Relaxed structures from a DFT study of the etch step (*Si)SiF3 + HF(g) + H2O(g) → *SiH + H2O(g) + SiF4(g) (HF breaking the last Si-Si back bond, with H2O as the proton's relay; once the site has reacted with 2 HF) on Si(100)-(2×1), with one H on each dimer atom

They can include metastable forms and reference structures, such as a clean host or a free molecule. Learned potentials proposed many of the starting structures, and made any amorphous part.

A slab (F4H28OSi56), relaxed in r2SCAN+rVV10 with the first 32 atoms held:
89
Lattice="10.8715 0 0 0 10.8715 0 0 0 27.5" pbc="T T F"
H 0.806 0.806 6.005
H 6.239 0.804 6
H 1.912 1.912 6.005
H 7.35 1.914 6
H 3.524 3.524 6.005
H 8.957 3.522 6
H 4.63 4.63 6.005
H 10.068 4.632 6
H 0.804 6.239 6
H 6.242 6.242 6.005
H 7.348 7.348 6.005
H 1.914 7.35 6
H 3.522 8.957 6
H 8.959 8.959 6.005
H 4.632 10.068 6
H 10.066 10.066 6.005
Si 0 0 6.928
Si 5.436 0 6.928
Si 2.718 2.718 6.928
Si 8.154 2.718 6.928
Si 0 5.436 6.928
Si 5.436 5.436 6.928
Si 2.718 8.154 6.928
Si 8.154 8.154 6.928
Si 4.077 1.359 8.287
Si 9.513 1.359 8.287
Si 1.359 4.077 8.287
Si 6.795 4.077 8.287
Si 4.077 6.795 8.287
Si 9.513 6.795 8.287
Si 1.359 9.513 8.287
Si 6.795 9.513 8.287
Si 8.127 0.022 9.639
Si 0.002 2.733 9.649
Si 5.451 2.688 9.645
Si 8.173 5.416 9.622
Si 2.694 5.458 9.643
Si 0.026 8.125 9.64
Si 5.413 8.169 9.643
Si 2.73 0.006 9.667
Si 4.083 4.088 10.921
Si 6.815 6.795 10.913
Si 9.522 9.517 10.902
Si 1.4 1.424 11.005
Si 9.499 4.066 11.03
Si 6.771 1.335 11.079
Si 1.358 6.787 11.084
Si 4.062 9.502 11.069
Si 5.479 5.404 12.217
Si 8.15 8.174 12.227
Si 0.012 10.866 12.222
Si 8.161 2.703 12.422
Si 2.791 2.808 12.374
Si 10.809 5.44 12.435
Si 2.714 8.15 12.487
Si 5.401 10.841 12.485
Si 9.522 1.227 13.67
Si 6.765 4.109 13.694
Si 4.234 6.74 13.656
Si 9.429 6.883 13.705
Si 6.838 9.412 13.734
Si 1.271 9.584 13.733
Si 4.027 1.401 13.797
Si 1.271 4.006 13.758
H 3.546 5.675 14.443
Si 0.395 2.138 14.901
Si 7.69 5.891 14.919
Si 5.998 7.584 14.946
Si 10.331 8.677 14.94
Si 8.611 10.35 14.932
Si 2.162 0.521 14.95
Si 5.463 2.735 15.085
Si 1.552 5.232 15.72
F 1.883 6.806 15.72
H 6.405 1.873 15.849
H 4.696 3.567 16.05
F 4.916 10.36 16.245
H 0.026 2.503 16.3
H 8.08 5.514 16.307
H 10.667 8.327 16.349
H 8.263 10.756 16.323
H 2.406 0.202 16.381
F 0.114 5.228 16.398
H 5.647 7.871 16.362
H 4.292 9.769 16.675
F 2.543 4.635 16.801
H 2.712 8.267 16.781
O 3.27 8.775 17.385
H 3.741 8.112 17.898

A slab (F4H28OSi56), relaxed in r2SCAN+rVV10 with the first 32 atoms held:
89
Lattice="10.8715 0 0 0 10.8715 0 0 0 27.5" pbc="T T F"
H 0.806 0.806 6.005
H 6.239 0.804 6
H 1.912 1.912 6.005
H 7.35 1.914 6
H 3.524 3.524 6.005
H 8.957 3.522 6
H 4.63 4.63 6.005
H 10.068 4.632 6
H 0.804 6.239 6
H 6.242 6.242 6.005
H 7.348 7.348 6.005
H 1.914 7.35 6
H 3.522 8.957 6
H 8.959 8.959 6.005
H 4.632 10.068 6
H 10.066 10.066 6.005
Si 0 0 6.928
Si 5.436 0 6.928
Si 2.718 2.718 6.928
Si 8.154 2.718 6.928
Si 0 5.436 6.928
Si 5.436 5.436 6.928
Si 2.718 8.154 6.928
Si 8.154 8.154 6.928
Si 4.077 1.359 8.287
Si 9.513 1.359 8.287
Si 1.359 4.077 8.287
Si 6.795 4.077 8.287
Si 4.077 6.795 8.287
Si 9.513 6.795 8.287
Si 1.359 9.513 8.287
Si 6.795 9.513 8.287
Si 8.131 0.022 9.64
Si 5.453 2.69 9.644
Si 8.174 5.413 9.624
Si 2.691 5.46 9.644
Si 0.025 8.123 9.639
Si 5.413 8.168 9.642
Si 2.729 0.007 9.665
Si 10.87 2.733 9.651
Si 4.086 4.092 10.918
Si 6.814 6.792 10.911
Si 9.525 9.515 10.904
Si 1.393 1.419 11.004
Si 9.499 4.065 11.038
Si 6.784 1.348 11.078
Si 1.348 6.782 11.087
Si 4.059 9.501 11.063
Si 5.475 5.41 12.221
Si 8.157 8.165 12.223
Si 0.016 10.856 12.233
Si 8.169 2.707 12.447
Si 2.785 2.812 12.359
Si 10.801 5.436 12.45
Si 2.706 8.15 12.477
Si 5.415 10.844 12.459
Si 4.214 6.745 13.647
Si 9.529 1.211 13.69
Si 6.765 4.13 13.712
Si 9.419 6.886 13.725
Si 6.85 9.42 13.712
Si 1.272 9.566 13.746
Si 4.03 1.399 13.755
Si 1.269 3.989 13.76
H 3.518 5.688 14.43
Si 2.208 0.485 14.95
Si 0.422 2.105 14.905
Si 7.653 5.935 14.947
Si 5.949 7.633 14.941
Si 8.618 10.333 14.949
Si 10.342 8.661 14.972
Si 5.422 2.76 15.064
Si 1.474 5.132 15.78
H 6.319 1.906 15.895
F 1.972 6.631 15.932
H 4.605 3.594 15.989
H 2.599 0.137 16.344
H 0.038 2.531 16.279
F 10.858 5.205 16.34
H 8.025 5.564 16.342
H 5.54 8.019 16.323
H 8.223 10.74 16.326
H 10.682 8.276 16.365
F 2.275 4.312 16.9
F 0.061 0.097 17.457
H 0.641 0.753 17.839
H 1.814 2.63 17.937
O 1.632 1.858 18.488
H 1.326 2.209 19.328

A slab (F4H28OSi56), relaxed in r2SCAN+rVV10 with the first 32 atoms held:
89
Lattice="10.8715 0 0 0 10.8715 0 0 0 27.5" pbc="T T F"
H 0.806 0.806 6.005
H 6.239 0.804 6
H 1.912 1.912 6.005
H 7.35 1.914 6
H 3.524 3.524 6.005
H 8.957 3.522 6
H 4.63 4.63 6.005
H 10.068 4.632 6
H 0.804 6.239 6
H 6.242 6.242 6.005
H 7.348 7.348 6.005
H 1.914 7.35 6
H 3.522 8.957 6
H 8.959 8.959 6.005
H 4.632 10.068 6
H 10.066 10.066 6.005
Si 0 0 6.928
Si 5.436 0 6.928
Si 2.718 2.718 6.928
Si 8.154 2.718 6.928
Si 0 5.436 6.928
Si 5.436 5.436 6.928
Si 2.718 8.154 6.928
Si 8.154 8.154 6.928
Si 4.077 1.359 8.287
Si 9.513 1.359 8.287
Si 1.359 4.077 8.287
Si 6.795 4.077 8.287
Si 4.077 6.795 8.287
Si 9.513 6.795 8.287
Si 1.359 9.513 8.287
Si 6.795 9.513 8.287
Si 8.127 0.023 9.64
Si 0.004 2.732 9.65
Si 5.452 2.69 9.646
Si 8.174 5.415 9.621
Si 2.692 5.456 9.645
Si 0.024 8.123 9.641
Si 5.413 8.17 9.64
Si 2.73 0.006 9.665
Si 4.083 4.088 10.925
Si 6.815 6.795 10.907
Si 9.522 9.518 10.903
Si 1.401 1.422 11.006
Si 9.5 4.065 11.031
Si 6.78 1.347 11.082
Si 1.349 6.779 11.087
Si 4.059 9.499 11.063
Si 5.475 5.416 12.214
Si 8.153 8.167 12.224
Si 0.012 10.866 12.223
Si 8.168 2.717 12.439
Si 2.794 2.803 12.379
Si 10.8 5.432 12.449
Si 2.707 8.144 12.476
Si 5.406 10.845 12.467
Si 4.223 6.746 13.649
Si 9.532 1.227 13.683
Si 6.761 4.137 13.699
Si 9.415 6.882 13.723
Si 6.841 9.419 13.713
Si 1.269 9.571 13.722
Si 4.039 1.394 13.794
Si 1.268 3.986 13.766
H 3.548 5.671 14.433
Si 0.426 2.105 14.921
Si 7.651 5.931 14.947
Si 10.337 8.672 14.944
Si 8.614 10.344 14.929
Si 2.194 0.472 14.955
Si 5.951 7.634 14.952
Si 5.523 2.693 15.072
H 6.538 1.82 15.717
Si 1.55 5.224 15.717
F 1.886 6.777 15.719
H 4.812 3.467 16.124
H 0.063 2.472 16.321
H 8.031 5.548 16.337
H 5.539 8.017 16.332
H 8.253 10.744 16.319
H 2.486 0.09 16.362
F 0.128 5.187 16.426
H 10.672 8.325 16.352
F 2.553 4.583 16.788
F 4.824 0.635 17.352
H 4.259 1.277 17.782
H 3.082 3.097 17.887
O 3.344 2.38 18.479
H 3.808 2.808 19.204

A slab (F4H28OSi56), relaxed in r2SCAN+rVV10 with the first 32 atoms held:
89
Lattice="10.8715 0 0 0 10.8715 0 0 0 27.5" pbc="T T F"
H 0.806 0.806 6.005
H 6.239 0.804 6
H 1.912 1.912 6.005
H 7.35 1.914 6
H 3.524 3.524 6.005
H 8.957 3.522 6
H 4.63 4.63 6.005
H 10.068 4.632 6
H 0.804 6.239 6
H 6.242 6.242 6.005
H 7.348 7.348 6.005
H 1.914 7.35 6
H 3.522 8.957 6
H 8.959 8.959 6.005
H 4.632 10.068 6
H 10.066 10.066 6.005
Si 0 0 6.928
Si 5.436 0 6.928
Si 2.718 2.718 6.928
Si 8.154 2.718 6.928
Si 0 5.436 6.928
Si 5.436 5.436 6.928
Si 2.718 8.154 6.928
Si 8.154 8.154 6.928
Si 4.077 1.359 8.287
Si 9.513 1.359 8.287
Si 1.359 4.077 8.287
Si 6.795 4.077 8.287
Si 4.077 6.795 8.287
Si 9.513 6.795 8.287
Si 1.359 9.513 8.287
Si 6.795 9.513 8.287
Si 8.127 0.024 9.64
Si 0.003 2.732 9.65
Si 5.453 2.69 9.646
Si 8.174 5.415 9.621
Si 2.692 5.456 9.645
Si 0.024 8.124 9.64
Si 5.413 8.17 9.64
Si 2.73 0.006 9.665
Si 4.084 4.088 10.924
Si 6.815 6.795 10.907
Si 9.521 9.518 10.902
Si 1.401 1.422 11.005
Si 9.499 4.065 11.031
Si 6.781 1.347 11.082
Si 1.349 6.778 11.087
Si 4.059 9.499 11.063
Si 5.475 5.415 12.214
Si 8.153 8.168 12.224
Si 0.011 10.866 12.222
Si 8.167 2.717 12.44
Si 2.794 2.802 12.377
Si 10.799 5.432 12.448
Si 2.707 8.144 12.475
Si 5.406 10.845 12.467
Si 4.223 6.746 13.649
Si 9.533 1.228 13.683
Si 6.759 4.136 13.701
Si 9.415 6.882 13.722
Si 6.841 9.42 13.713
Si 1.268 9.572 13.72
Si 4.039 1.394 13.795
Si 1.268 3.985 13.763
H 3.549 5.671 14.435
Si 0.427 2.105 14.921
Si 7.652 5.931 14.946
Si 10.336 8.673 14.943
Si 8.614 10.344 14.928
Si 2.194 0.471 14.954
Si 5.952 7.634 14.952
Si 5.521 2.693 15.077
H 6.537 1.818 15.72
Si 1.547 5.231 15.708
F 1.879 6.785 15.705
H 4.808 3.466 16.129
H 0.064 2.476 16.32
H 8.036 5.552 16.336
H 5.54 8.016 16.333
H 8.254 10.742 16.319
H 2.488 0.085 16.359
F 0.123 5.192 16.415
H 10.671 8.326 16.351
F 2.547 4.599 16.786
F 4.813 0.684 17.372
H 4.177 1.28 17.768
H 2.939 3.054 17.834
O 3.139 2.301 18.405
H 3.479 2.683 19.219
